Relaxed structures from a DFT study of interstitial H in amorphous Ga-Zn oxide (Ga:Zn = 1:2)

They can include metastable forms and reference structures, such as a clean host or a free molecule. Learned potentials proposed many of the starting structures, and made any amorphous part.

A periodic cell (Ga24HO84Zn48, charge +1), relaxed in HSE06:
157
Lattice="12.6149 0 0 0 12.6149 0 0 0 12.6149" pbc="T T T"
Ga 1.247 7.25 0.141
Zn 5.933 1.32 0.176
Zn 4.103 5.8 0.218
O 11.49 0.487 0.421
O 4.566 12.48 0.691
Zn 12.074 2.383 0.826
O 1.047 3.454 0.907
Zn 6.64 4.014 0.909
O 1.509 12.385 0.914
O 8.606 4.392 0.999
Zn 10.541 6.822 0.967
O 12.32 7.636 1.034
O 9.109 8.098 1.134
O 8.667 0.778 1.21
O 4.454 9.253 1.197
O 5.586 5.494 1.313
O 2.526 6.679 1.32
Zn 5.372 10.789 1.511
Ga 8.258 11.596 1.556
Ga 3.061 0.086 1.766
Zn 12.513 12.544 1.934
O 6.322 2.248 2.084
Zn 3.302 8.327 2.323
O 3.255 1.858 2.427
Ga 1.666 2.819 2.522
O 6.712 11.506 2.537
O 9.459 10.674 2.553
O 0.066 1.879 2.713
Ga 0.038 8.234 2.721
Zn 8.779 5.106 2.761
Ga 9.437 8.806 2.769
Zn 8.173 1.905 2.872
O 1.605 9.097 2.904
O 10.294 6.273 3.001
Zn 5.246 5.611 3.141
Zn 2.137 5.986 3.132
Ga 4.92 2.197 3.274
O 2.931 11.72 3.296
O 11.181 8.957 3.469
O 3.814 6.896 3.63
O 1.754 4.218 3.693
O 12.457 11.866 3.725
O 7.159 5.755 3.811
O 0.423 6.798 3.928
Zn 1.421 10.681 3.938
Zn 10.833 10.882 3.866
O 8.95 3.512 4.013
O 4.759 3.876 4.024
O 8.476 0.697 4.32
Zn 6.921 12.213 4.292
O 8.472 8.556 4.361
O 5.211 0.765 4.514
Zn 12.397 1.048 4.47
Ga 11.361 6.099 4.463
Ga 7.264 7.28 4.807
Zn 3.852 11.931 4.91
O 11.657 4.31 4.971
Zn 3.84 7.953 5.197
Ga 10.21 3.181 5.341
Ga 0.852 3.883 5.253
O 1.173 2.059 5.354
Zn 7.732 4.474 5.395
O 3.761 9.992 5.506
Zn 0.54 7.868 5.635
O 5.779 8.007 5.609
O 10.995 1.553 5.749
Ga 4.773 3.98 5.849
O 0.68 9.847 5.794
O 10.324 11.006 5.776
Zn 9.441 0.228 5.881
Zn 8.678 9.856 5.869
O 7.14 11.062 5.856
O 11.303 7.067 6.076
Zn 5.627 9.889 6.138
O 6.465 3.22 6.197
Zn 5.447 1.448 6.337
O 7.663 6.279 6.386
O 2.316 7.521 6.42
O 3.832 2.607 6.531
O 4.425 5.59 6.603
Ga 2.322 1.66 6.74
O 3.018 12.529 6.652
O 9.238 3.758 6.824
O 1.38 4.721 6.758
Ga 11.86 10.572 6.776
Zn 2.358 9.746 6.864
Zn 9.213 7.097 7.146
Ga 2.702 5.906 7.241
Zn 5.888 6.723 7.257
H 3.771 12.491 7.285
Zn 12.026 1.423 7.518
Zn 7.862 2.484 7.458
O 8.47 0.566 7.572
O 8.675 8.92 7.635
O 12.595 12.083 7.555
Zn 7 11.719 7.842
O 5.469 0.35 7.863
Zn 11.676 7.314 8.028
O 5.69 10.19 8.035
O 1.211 2.043 8.121
O 11.386 9.363 8.095
Zn 10.05 4.272 8.632
Zn 1.107 4.011 8.738
O 10.038 6.333 8.668
O 2.695 9.383 8.673
O 10.621 2.021 8.766
O 5.483 7.746 8.816
O 2.638 5.435 9.028
Zn 7.136 8.957 9.021
Ga 9.678 9.918 9.004
Ga 9.484 0.639 9.15
Ga 4.476 9.339 9.061
O 10.404 11.644 9.068
O 7.01 2.349 9.154
Ga 5.484 1.332 9.425
O 11.864 4.325 9.351
O 7.952 10.743 9.408
Ga 12.202 11.869 9.363
O 3.952 2.269 9.621
O 0.183 7.313 9.581
Zn 2.168 1.456 9.909
O 5.872 4.948 9.857
Zn 4.09 4.181 10.052
Zn 2.234 6.953 10.23
Zn 11.855 2.553 10.325
Zn 12.038 8.927 10.307
O 12.536 0.717 10.37
Ga 7.063 3.685 10.392
O 8.791 4.338 10.37
Zn 9.303 6.941 10.362
Zn 2.152 10.267 10.353
Zn 5.908 6.749 10.52
O 0.232 10.63 10.55
O 1.218 3.051 10.617
Zn 12.027 5.785 10.576
O 10.07 8.896 10.553
O 2.509 12.273 10.648
O 7.58 7.801 10.715
O 4.327 10.056 10.761
O 5.89 0.263 10.923
O 8.956 0.609 10.909
Zn 7.552 11.795 11.004
O 4.14 6.996 11.278
Zn 4.248 11.939 11.362
O 1.901 8.507 11.576
O 1.054 5.766 11.665
O 10.46 5.953 11.826
Zn 0.803 12.375 11.79
O 3.578 4.181 11.943
O 6.626 2.903 11.98
Ga 1.803 4.074 11.985
O 10.643 2.812 12.123
Ga 9.54 4.331 12.056
Zn 3.92 8.71 12.095
Zn 8.505 8.979 12.094
Ga 9.846 1.055 12.429
O 7.82 10.732 12.593

A periodic cell (Ga24HO84Zn48, charge +1), relaxed in r2SCAN:
157
Lattice="12.6149 0 0 0 12.6149 0 0 0 12.6149" pbc="T T T"
Zn 5.874 1.335 0.137
Ga 1.312 7.307 0.091
Zn 4.129 5.741 0.273
O 11.493 0.509 0.379
O 4.55 12.538 0.602
Zn 12.088 2.428 0.794
O 1.055 3.494 0.906
Zn 6.656 4.002 0.941
O 1.46 12.404 0.936
O 8.622 4.383 1.015
Zn 10.636 6.811 0.966
O 12.405 7.689 1.042
O 9.194 8.089 1.119
O 4.4 9.327 1.12
O 8.656 0.776 1.231
O 2.546 6.713 1.317
O 5.572 5.44 1.403
Ga 8.225 11.584 1.581
Ga 3.051 0.165 1.663
Zn 5.09 10.902 1.773
Zn 12.449 12.607 1.931
O 6.32 2.248 2.083
Zn 3.367 8.338 2.302
O 3.206 1.863 2.471
O 6.666 11.485 2.542
Ga 1.627 2.87 2.556
O 9.424 10.673 2.619
O 0.013 1.927 2.692
Zn 8.81 5.117 2.775
Ga 0.097 8.261 2.756
Ga 9.483 8.784 2.766
Zn 8.174 1.932 2.876
O 10.319 6.32 2.98
O 3.241 11.54 3.02
Zn 2.161 6.045 3.147
O 1.684 9.075 3.051
Zn 5.21 5.598 3.229
Ga 4.916 2.206 3.267
O 11.221 8.998 3.455
O 1.708 4.306 3.683
O 3.823 6.952 3.662
O 12.555 11.902 3.709
O 7.167 5.714 3.821
Zn 10.911 10.924 3.813
Zn 1.565 10.79 3.869
O 8.946 3.517 4.02
O 4.706 3.853 4.051
O 0.421 6.864 4.05
O 8.523 0.68 4.279
O 8.483 8.504 4.329
Zn 6.938 12.249 4.27
O 5.241 0.767 4.485
Zn 12.402 1.088 4.469
Ga 11.321 6.194 4.514
Ga 7.241 7.253 4.801
Zn 3.888 11.964 4.778
O 11.622 4.389 5
Zn 3.813 8.056 5.242
O 1.126 2.183 5.29
Ga 0.826 3.994 5.274
Ga 10.21 3.216 5.36
Zn 7.671 4.44 5.407
O 3.809 10.065 5.511
Zn 0.898 8.034 5.574
O 5.775 8.027 5.569
Zn 8.722 9.916 5.654
O 10.343 11.031 5.723
O 10.999 1.572 5.758
O 0.694 9.922 5.81
O 7.172 11.08 5.834
Zn 9.456 0.253 5.866
Ga 4.75 3.839 5.888
O 10.997 7.075 6.104
Zn 5.651 9.927 6.077
O 2.569 12.425 6.114
O 6.458 3.092 6.158
Zn 5.376 1.259 6.376
O 7.572 6.267 6.418
O 2.443 7.482 6.508
Ga 2.251 1.527 6.612
O 3.817 2.444 6.568
O 4.45 5.463 6.588
O 9.204 3.753 6.846
O 1.365 4.769 6.806
Ga 11.83 10.532 6.767
Zn 2.338 10.645 6.854
Zn 9.212 6.998 7.045
Zn 5.802 6.75 7.233
Ga 2.787 5.872 7.302
Zn 7.82 2.441 7.431
Zn 12.037 1.405 7.509
O 8.622 8.983 7.511
O 8.482 0.538 7.555
O 12.56 12.032 7.592
H 7.655 9.053 7.697
Zn 7.04 11.627 7.837
O 5.52 0.193 7.898
Zn 11.668 7.264 7.934
O 5.972 9.806 8.021
O 1.23 1.974 8.076
O 11.244 9.355 8.09
O 2.705 9.834 8.541
Zn 10.04 4.296 8.627
Zn 1.1 3.954 8.702
O 9.973 6.353 8.673
O 4.793 7.442 8.692
O 10.658 2.018 8.775
Ga 4.39 9.239 8.79
Ga 9.592 9.935 9.023
Ga 9.463 0.687 9.142
O 2.655 5.297 9.069
O 10.339 11.657 9.144
O 7.021 2.286 9.162
O 11.857 4.326 9.345
Ga 5.489 1.248 9.405
Ga 12.142 11.852 9.391
O 0.16 7.311 9.484
O 7.933 10.799 9.488
O 3.939 2.143 9.677
O 5.84 4.864 9.787
Zn 2.138 1.357 9.878
Zn 4.078 4.062 10.041
Zn 6.699 9.419 10.034
Zn 11.949 8.878 10.186
O 0.027 0.7 10.341
Zn 11.872 2.548 10.329
Zn 5.785 6.691 10.322
Zn 2.423 6.815 10.268
Zn 9.151 6.908 10.319
Zn 2.007 10.207 10.303
Ga 7.059 3.652 10.384
O 8.761 4.391 10.38
Zn 12.033 5.818 10.534
O 9.969 8.861 10.537
O 1.225 3.021 10.607
O 4.827 9.889 10.585
O 0.106 10.576 10.585
O 2.539 12.103 10.706
O 7.421 7.774 10.751
O 5.91 0.209 10.917
O 8.957 0.747 10.912
Zn 7.634 11.944 11.094
Zn 4.319 11.781 11.296
O 4.17 6.933 11.361
O 2.021 8.517 11.456
O 1.085 5.804 11.628
O 10.473 5.988 11.814
Zn 0.805 12.342 11.806
O 3.589 4.15 11.945
O 6.631 2.9 11.994
Ga 1.805 4.077 11.962
Zn 4.055 8.727 12
O 10.657 2.848 12.111
Ga 9.546 4.371 12.059
Zn 8.705 9.017 12.131
Ga 9.833 1.107 12.464
O 7.986 10.756 12.556

A periodic cell (Ga24HO84Zn48, charge +1), relaxed in HSE06:
157
Lattice="12.6149 0 0 0 12.6149 0 0 0 12.6149" pbc="T T T"
Zn 5.865 1.342 0.138
Ga 1.315 7.306 0.087
Zn 4.122 5.731 0.28
O 11.482 0.523 0.38
O 4.545 12.537 0.602
Zn 12.076 2.437 0.8
O 1.053 3.49 0.899
Zn 6.664 3.999 0.945
O 1.465 12.411 0.928
O 8.625 4.388 1.017
Zn 10.634 6.816 0.971
O 12.406 7.694 1.027
O 9.186 8.087 1.132
O 4.414 9.318 1.128
O 8.662 0.774 1.231
O 2.535 6.71 1.318
O 5.567 5.429 1.402
Ga 8.228 11.587 1.582
Ga 3.051 0.175 1.657
Zn 5.094 10.905 1.762
Zn 12.455 0.005 1.915
O 6.316 2.245 2.091
Zn 3.361 8.331 2.293
O 3.207 1.869 2.464
Ga 1.629 2.875 2.544
O 6.673 11.476 2.538
O 9.427 10.678 2.616
O 0.02 1.932 2.688
Ga 0.087 8.253 2.741
Zn 8.818 5.114 2.781
Ga 9.47 8.8 2.765
Zn 8.175 1.928 2.879
O 10.34 6.296 2.979
O 1.668 9.074 3.026
O 3.231 11.556 3.014
Zn 5.216 5.596 3.225
Zn 2.156 6.047 3.153
Ga 4.914 2.205 3.271
O 11.213 8.988 3.437
O 1.703 4.3 3.678
O 3.822 6.951 3.656
O 12.545 11.903 3.689
O 7.169 5.72 3.821
Zn 1.552 10.794 3.812
Zn 10.916 10.906 3.82
O 8.952 3.52 4.033
O 0.419 6.871 4.041
O 4.71 3.848 4.056
O 8.51 0.684 4.285
O 8.479 8.505 4.327
Zn 6.932 12.246 4.265
O 5.233 0.767 4.486
Zn 12.4 1.09 4.457
Ga 11.329 6.19 4.516
Ga 7.244 7.252 4.8
Zn 3.873 11.966 4.774
O 11.628 4.388 5.006
Zn 3.818 8.049 5.239
O 1.125 2.173 5.291
Ga 0.827 3.98 5.267
Ga 10.215 3.222 5.369
Zn 7.676 4.438 5.41
O 3.819 10.062 5.498
Zn 0.889 8.037 5.572
O 5.779 8.015 5.571
O 10.998 1.576 5.748
Zn 8.719 9.917 5.658
O 10.344 11.028 5.723
O 0.681 9.918 5.821
O 7.168 11.076 5.829
Zn 9.457 0.257 5.862
Ga 4.752 3.839 5.887
O 11.009 7.068 6.105
Zn 5.655 9.912 6.079
O 2.589 12.429 6.137
O 6.455 3.098 6.166
Zn 5.359 1.269 6.376
O 7.582 6.267 6.408
O 2.437 7.465 6.49
Ga 2.252 1.528 6.611
O 3.808 2.454 6.558
O 4.445 5.456 6.594
O 1.369 4.753 6.794
Ga 11.823 10.532 6.775
Zn 2.345 10.63 6.834
O 9.212 3.749 6.854
Zn 9.214 7.009 7.038
Zn 5.801 6.737 7.227
Ga 2.776 5.86 7.288
Zn 7.82 2.443 7.437
Zn 12.037 1.398 7.505
O 8.614 8.991 7.516
O 8.495 0.543 7.561
O 12.541 12.028 7.602
H 7.652 9.069 7.698
Zn 7.041 11.635 7.828
O 5.535 0.211 7.9
Zn 11.639 7.282 7.96
O 5.975 9.816 8.021
O 1.23 1.972 8.069
O 11.227 9.364 8.093
O 2.722 9.821 8.527
Zn 10.034 4.312 8.638
Zn 1.095 3.954 8.697
O 9.95 6.363 8.675
O 4.842 7.458 8.707
O 10.671 2 8.78
Ga 4.402 9.24 8.794
Ga 9.588 9.941 9.032
Ga 9.471 0.682 9.145
O 2.653 5.306 9.057
O 7.018 2.295 9.166
O 10.341 11.655 9.169
O 11.853 4.327 9.347
Ga 5.497 1.251 9.409
Ga 12.14 11.856 9.4
O 0.125 7.327 9.51
O 7.933 10.805 9.485
O 3.946 2.137 9.675
O 5.844 4.863 9.804
Zn 2.139 1.358 9.871
Zn 4.082 4.055 10.044
Zn 6.701 9.419 10.017
Zn 11.926 8.891 10.219
O 0.043 0.694 10.347
Zn 11.876 2.541 10.323
Zn 5.796 6.688 10.338
Zn 2.456 6.794 10.292
Zn 9.161 6.923 10.334
Zn 2.013 10.192 10.28
Ga 7.06 3.651 10.39
O 8.758 4.384 10.389
Zn 12.036 5.815 10.54
O 9.956 8.874 10.547
O 1.223 3.024 10.6
O 4.828 9.887 10.585
O 0.119 10.579 10.581
O 2.548 12.089 10.696
O 7.426 7.79 10.771
O 5.914 0.215 10.919
O 8.963 0.75 10.911
Zn 7.643 11.947 11.092
Zn 4.326 11.783 11.29
O 4.184 6.931 11.375
O 2.034 8.512 11.461
O 1.091 5.803 11.63
O 10.467 5.987 11.818
Zn 0.829 12.308 11.793
O 3.574 4.152 11.941
O 6.622 2.905 11.994
Ga 1.797 4.074 11.957
Zn 4.064 8.727 12.004
O 10.648 2.853 12.117
Ga 9.544 4.373 12.062
Zn 8.668 9.01 12.148
Ga 9.83 1.113 12.463
O 7.982 10.764 12.561

A periodic cell (Ga24HO84Zn48, charge +1), relaxed in r2SCAN:
157
Lattice="12.6149 0 0 0 12.6149 0 0 0 12.6149" pbc="T T T"
Zn 4.075 5.818 0.237
Ga 1.183 7.06 0.236
Zn 6.171 1.32 0.252
O 4.589 12.582 0.647
O 11.264 0.542 0.652
O 1.463 12.581 0.844
Zn 12.005 2.39 0.87
O 1.021 3.412 0.92
Zn 6.628 4.103 0.894
O 8.607 4.457 1.037
Zn 10.496 6.762 1.03
O 8.335 0.748 1.079
O 4.278 9.306 1.054
O 12.291 7.49 1.151
O 9.107 8.084 1.154
O 5.567 5.558 1.34
O 2.517 6.571 1.378
Ga 3.055 0.235 1.64
Ga 8.152 11.518 1.587
Zn 4.992 10.853 1.746
Zn 12.502 12.573 1.93
O 6.302 2.348 2.102
Zn 3.322 8.275 2.268
O 3.208 1.901 2.501
O 6.583 11.391 2.539
Ga 1.604 2.86 2.579
O 9.362 10.673 2.652
O 0.016 1.912 2.756
Zn 8.754 5.111 2.823
Ga 0.042 8.231 2.776
Ga 9.425 8.784 2.803
Zn 8.095 1.941 2.892
O 1.623 9.081 2.852
O 3.164 11.582 2.975
O 10.242 6.314 3.071
Zn 5.223 5.636 3.182
Ga 4.902 2.26 3.289
Zn 2.15 6.009 3.251
O 11.176 8.99 3.466
O 3.817 6.947 3.661
O 12.546 11.853 3.699
O 1.709 4.247 3.763
Zn 1.557 10.707 3.823
Zn 10.873 10.918 3.798
O 7.133 5.729 3.865
O 8.899 3.492 4.028
O 0.427 6.839 4.041
O 4.714 3.919 4.06
O 8.513 0.639 4.21
Zn 6.928 12.199 4.228
O 8.493 8.512 4.425
O 5.258 0.794 4.471
Zn 12.351 1.024 4.468
Ga 11.341 6.15 4.515
Zn 3.876 12.001 4.699
Ga 7.249 7.259 4.859
O 11.599 4.349 5.006
Zn 3.777 8.018 5.25
Ga 10.182 3.176 5.34
Ga 0.784 3.915 5.317
O 3.824 10.033 5.299
O 1.009 2.099 5.415
Zn 7.684 4.463 5.452
O 5.748 7.966 5.642
O 10.943 1.531 5.737
Zn 0.678 7.961 5.703
O 0.755 9.918 5.692
O 10.365 11.005 5.734
Zn 9.433 0.202 5.814
O 7.209 11.04 5.781
Ga 4.748 3.894 5.896
Zn 8.755 9.846 5.868
Zn 5.647 9.905 5.962
O 11.218 7.106 6.11
O 6.442 3.137 6.196
O 2.683 12.399 6.172
Zn 5.313 1.308 6.364
O 2.36 7.415 6.449
O 3.748 2.49 6.454
O 7.679 6.29 6.455
Ga 2.25 1.481 6.638
O 4.447 5.478 6.713
Zn 2.44 10.533 6.688
Ga 11.933 10.572 6.681
O 9.208 3.741 6.835
O 1.306 4.711 6.848
Zn 9.332 7.067 7.061
Ga 2.708 5.835 7.288
Zn 5.866 6.688 7.288
Zn 7.838 2.422 7.421
O 8.477 0.501 7.527
Zn 12.039 1.406 7.484
O 12.499 12.062 7.628
O 8.764 8.949 7.715
Zn 6.995 11.726 7.681
O 5.55 0.358 7.934
O 5.769 10.104 7.882
Zn 11.818 7.226 8.002
O 11.586 9.284 7.966
O 1.258 1.935 8.126
O 2.716 9.661 8.349
Zn 10.054 4.27 8.596
O 10.111 6.328 8.643
O 10.62 1.941 8.721
Zn 1.091 3.924 8.744
O 5.424 7.743 8.833
Zn 7.187 8.853 8.94
Ga 4.439 9.354 8.868
Ga 10.037 9.6 8.959
Ga 9.466 0.58 9.117
O 2.656 5.319 9.075
O 10.218 11.444 9.143
O 7.135 2.391 9.187
O 11.847 4.233 9.374
Ga 12.031 11.797 9.415
Ga 5.61 1.371 9.461
O 0.281 7.178 9.545
O 4.112 2.375 9.588
O 7.452 10.843 9.589
H 6.486 10.857 9.689
Zn 2.378 1.573 9.79
O 5.915 5.045 9.908
Zn 2.227 10.658 9.897
Zn 4.145 4.259 10.059
Zn 11.811 2.478 10.332
Zn 2.212 6.791 10.307
Ga 7.111 3.765 10.393
O 8.825 4.477 10.369
Zn 9.316 6.811 10.354
O 12.204 0.595 10.533
O 0.365 10.622 10.454
O 1.212 2.916 10.629
Zn 12.009 5.722 10.572
Zn 5.865 6.849 10.584
O 10.297 8.753 10.581
Zn 12.449 8.78 10.578
O 4.201 10.119 10.586
O 2.578 12.447 10.606
O 7.639 7.809 10.66
O 8.965 0.659 10.877
O 5.94 0.315 10.979
Zn 7.626 11.926 11.225
O 4.055 7.048 11.299
Zn 4.301 11.972 11.384
O 1.639 8.362 11.619
O 1.02 5.628 11.688
Zn 0.888 12.495 11.694
O 3.591 4.182 11.947
O 10.499 5.941 11.866
O 6.767 2.958 11.998
Ga 1.818 3.957 11.989
Zn 3.639 8.83 11.961
O 10.59 2.811 12.135
Ga 9.533 4.347 12.087
Zn 8.624 8.928 12.06
Ga 9.732 1.09 12.469
O 8.008 10.675 12.58

A periodic cell (Ga24HO84Zn48, charge +1), relaxed in HSE06:
157
Lattice="12.6149 0 0 0 12.6149 0 0 0 12.6149" pbc="T T T"
O 7.785 10.641 0.04
Zn 4.053 5.813 0.238
Ga 1.157 7.052 0.237
Zn 6.203 1.313 0.261
O 11.193 0.571 0.727
O 4.587 12.572 0.656
O 1.473 12.594 0.818
Zn 11.967 2.407 0.893
O 1.004 3.411 0.908
Zn 6.636 4.114 0.896
O 8.275 0.717 1.042
O 8.613 4.496 1.028
Zn 10.461 6.77 1.03
O 4.299 9.282 1.048
O 12.26 7.484 1.141
O 8.991 8.01 1.244
O 5.559 5.565 1.329
O 2.492 6.569 1.375
Ga 3.054 0.246 1.633
Ga 8.085 11.521 1.625
Zn 4.981 10.848 1.74
Zn 12.521 12.592 1.899
O 6.306 2.362 2.123
Zn 3.295 8.28 2.253
O 3.212 1.913 2.485
Ga 1.609 2.873 2.557
O 9.335 10.651 2.613
O 6.543 11.372 2.603
O 0.036 1.92 2.751
Zn 8.753 5.119 2.832
Ga 0.017 8.23 2.756
Ga 9.396 8.776 2.841
O 1.587 9.094 2.795
Zn 8.072 1.958 2.934
O 3.128 11.601 2.969
O 10.254 6.303 3.081
Zn 5.227 5.649 3.173
Ga 4.896 2.271 3.294
Zn 2.143 6.017 3.255
O 11.156 8.995 3.443
O 3.812 6.959 3.649
O 12.511 11.863 3.667
O 1.707 4.246 3.753
Zn 1.52 10.711 3.781
Zn 10.842 10.928 3.76
O 7.131 5.74 3.875
O 0.422 6.859 4.029
O 8.902 3.505 4.053
O 4.717 3.928 4.063
O 8.518 0.619 4.189
Zn 6.912 12.213 4.265
Zn 12.341 1.034 4.448
O 5.246 0.812 4.481
Ga 11.354 6.144 4.516
O 8.492 8.51 4.463
Zn 3.871 12.002 4.678
Ga 7.252 7.254 4.882
O 11.61 4.346 5
Zn 3.791 8.017 5.247
Ga 0.791 3.902 5.306
O 3.868 10.038 5.279
O 0.999 2.09 5.421
Ga 10.189 3.196 5.361
Zn 7.688 4.464 5.47
O 10.938 1.545 5.723
Zn 0.681 7.978 5.694
O 5.754 7.952 5.662
O 0.787 9.941 5.651
O 10.381 11.02 5.709
Zn 9.437 0.212 5.809
O 7.228 11.04 5.795
Ga 4.752 3.902 5.895
Zn 8.778 9.854 5.892
Zn 5.671 9.89 5.981
O 11.226 7.079 6.112
O 6.438 3.145 6.209
O 2.727 12.414 6.187
Zn 5.276 1.324 6.381
O 3.731 2.516 6.448
O 2.358 7.402 6.43
O 7.692 6.285 6.465
Ga 2.25 1.484 6.634
Ga 11.965 10.602 6.633
O 4.447 5.48 6.717
Zn 2.481 10.531 6.655
O 1.312 4.704 6.829
O 9.219 3.743 6.857
Zn 9.348 7.058 7.073
Ga 2.702 5.828 7.278
Zn 5.872 6.674 7.3
Zn 7.841 2.427 7.439
O 8.494 0.506 7.53
Zn 12.044 1.408 7.466
O 12.52 12.072 7.607
O 8.793 8.948 7.731
Zn 7.005 11.742 7.674
O 5.566 0.368 7.937
O 11.631 9.282 7.869
O 5.793 10.118 7.895
Zn 11.826 7.227 8.013
O 1.266 1.936 8.12
O 2.776 9.657 8.313
Zn 10.029 4.309 8.641
O 10.646 1.897 8.731
Zn 1.084 3.923 8.731
O 10.112 6.353 8.675
O 5.497 7.762 8.843
Ga 4.479 9.353 8.874
Ga 10.122 9.598 8.908
Zn 7.231 8.88 8.974
Ga 9.485 0.552 9.118
O 2.663 5.304 9.058
O 10.261 11.434 9.107
O 7.136 2.378 9.199
O 11.842 4.223 9.372
Ga 12.061 11.814 9.397
Ga 5.619 1.36 9.472
O 0.332 7.159 9.521
O 4.129 2.368 9.586
O 7.461 10.843 9.597
H 6.497 10.887 9.654
Zn 2.391 1.587 9.784
Zn 2.278 10.683 9.832
O 5.92 5.026 9.913
Zn 4.144 4.246 10.059
Zn 11.817 2.458 10.327
Zn 2.216 6.766 10.31
Ga 7.114 3.749 10.399
O 8.829 4.418 10.367
Zn 9.425 6.982 10.405
O 0.426 10.633 10.394
O 10.46 8.735 10.477
O 12.209 0.571 10.564
O 1.209 2.913 10.621
Zn 12.017 5.724 10.552
Zn 5.858 6.822 10.573
Zn 12.504 8.783 10.565
O 4.208 10.109 10.585
O 2.616 12.454 10.58
O 7.635 7.815 10.738
O 8.99 0.59 10.882
O 5.952 0.308 10.985
Zn 7.632 11.889 11.243
O 4.05 7.044 11.29
Zn 4.32 11.966 11.388
O 1.63 8.356 11.641
O 1.009 5.625 11.69
Zn 0.937 12.438 11.658
O 3.566 4.186 11.942
O 10.494 5.952 11.859
O 6.757 2.964 12.006
Ga 1.799 3.953 11.981
Zn 3.624 8.824 11.957
O 10.564 2.812 12.147
Ga 9.528 4.36 12.073
Zn 8.177 8.822 12.316
Ga 9.707 1.092 12.473

A periodic cell (Ga24HO84Zn48, charge -1), relaxed in r2SCAN:
157
Lattice="12.6149 0 0 0 12.6149 0 0 0 12.6149" pbc="T T T"
Zn 5.803 1.381 0.061
Ga 1.272 7.239 0.105
O 9.079 11.348 0.068
Zn 4.143 5.751 0.242
O 11.589 0.41 0.355
O 4.574 12.549 0.597
Zn 11.992 2.375 0.837
O 1.028 3.407 0.888
O 1.532 12.394 0.918
Zn 6.661 4.008 0.976
O 8.614 4.449 1.046
Zn 10.597 6.792 1.011
O 12.363 7.67 1.024
Zn 5.661 10.807 1.033
O 9.347 8.286 1.146
O 4.425 9.384 1.088
O 2.574 6.716 1.289
O 5.588 5.48 1.394
O 8.945 0.941 1.474
Ga 3.119 0.047 1.721
Ga 8.508 11.774 1.832
Zn 12.551 12.546 1.945
O 6.349 2.27 2.08
Zn 3.403 8.407 2.285
O 3.244 1.838 2.428
O 6.798 11.492 2.398
Ga 1.644 2.8 2.523
O 0.003 1.892 2.69
Ga 0.152 8.235 2.726
Zn 8.783 5.121 2.832
Ga 9.537 8.753 2.91
O 1.695 9.124 2.933
O 9.438 10.646 2.907
Zn 8.179 1.997 2.958
O 10.268 6.37 3.022
Zn 2.209 6.013 3.114
Ga 4.925 2.197 3.237
Zn 5.241 5.634 3.227
O 3.01 11.626 3.188
O 11.301 8.943 3.519
O 3.846 6.979 3.625
O 1.753 4.247 3.651
O 12.512 11.908 3.741
O 7.173 5.739 3.904
O 0.499 6.779 3.878
O 4.746 3.86 4.018
Zn 1.489 10.724 3.971
Zn 10.984 10.833 3.998
O 8.928 3.541 4.07
Zn 6.893 12.12 4.22
O 8.421 0.659 4.325
O 5.252 0.736 4.436
Zn 12.337 1.085 4.469
Ga 11.412 6.203 4.471
O 8.539 8.458 4.463
Zn 3.864 11.978 4.816
Ga 7.265 7.256 4.93
O 11.614 4.38 4.958
Ga 0.828 3.963 5.222
Zn 3.735 8.097 5.19
O 1.091 2.148 5.272
Ga 10.202 3.229 5.392
Zn 7.659 4.458 5.496
O 3.769 10.06 5.514
O 5.739 8.046 5.569
Zn 0.689 7.94 5.708
O 10.948 1.567 5.775
O 0.666 9.928 5.773
Zn 9.409 0.2 5.866
Ga 4.726 3.838 5.854
Zn 8.707 9.806 5.907
O 7.16 11.038 5.853
O 10.319 10.993 5.853
O 11.528 7.177 6.025
Zn 5.607 9.936 6.1
O 6.428 3.092 6.17
O 2.619 12.432 6.229
Zn 5.35 1.258 6.313
O 2.376 7.457 6.419
O 3.775 2.435 6.467
O 7.428 6.235 6.542
Ga 2.209 1.53 6.618
O 4.351 5.44 6.561
O 1.325 4.717 6.778
Ga 11.857 10.526 6.823
Zn 2.296 10.636 6.841
O 9.172 3.753 6.86
Zn 5.6 6.787 7.18
Ga 2.69 5.877 7.264
Zn 7.803 2.392 7.415
O 8.477 0.508 7.581
Zn 11.956 1.406 7.565
O 12.532 12.057 7.624
O 8.635 8.993 7.699
O 5.536 0.257 7.858
Zn 8.454 7.029 7.92
Zn 11.484 7.24 7.924
Zn 7.032 11.662 7.863
O 1.167 1.996 8.057
O 5.697 10.013 8.056
O 11.339 9.371 8.182
O 2.466 9.771 8.5
O 4.638 7.54 8.632
Zn 1.044 3.96 8.694
Zn 9.987 4.225 8.676
O 9.977 6.291 8.744
O 10.553 2.02 8.8
Ga 4.196 9.325 8.86
O 2.593 5.325 9.044
Zn 7.019 9.095 9.107
Ga 9.631 9.938 9.055
Ga 9.38 0.67 9.225
O 7.031 2.302 9.156
O 10.328 11.664 9.245
Ga 5.476 1.294 9.367
O 11.815 4.289 9.356
O 0.119 7.213 9.441
Ga 12.14 11.851 9.428
O 7.909 10.781 9.539
O 3.917 2.194 9.566
O 5.774 4.815 9.709
Zn 2.115 1.416 9.828
O 7.469 7.393 9.832
Zn 4.008 4.077 10.018
Zn 12.175 8.876 10.112
Zn 5.658 6.664 10.152
Zn 2.291 6.843 10.222
O 12.541 0.739 10.339
Zn 11.799 2.554 10.387
Ga 7.023 3.669 10.374
O 8.747 4.335 10.424
Zn 2.084 10.32 10.352
Zn 11.994 5.775 10.544
Zn 9.28 6.932 10.516
O 1.213 3.033 10.575
O 10.066 8.869 10.615
O 4.191 10.011 10.615
O 0.145 10.602 10.624
O 2.468 12.289 10.673
O 5.859 0.273 10.88
O 8.793 0.745 10.957
Zn 7.51 11.74 11.215
O 4.164 6.94 11.317
Zn 4.245 11.896 11.27
O 1.885 8.43 11.438
O 1.017 5.736 11.658
Zn 0.782 12.47 11.822
O 3.564 4.156 11.937
O 10.431 5.947 11.87
O 6.551 2.967 11.994
Ga 1.779 4.037 11.971
Zn 3.946 8.7 12.024
O 10.671 2.787 12.112
Ga 9.541 4.258 12.096
H 6.58 10.666 12.231
Zn 9.555 9.553 12.348
Ga 9.833 0.668 12.465
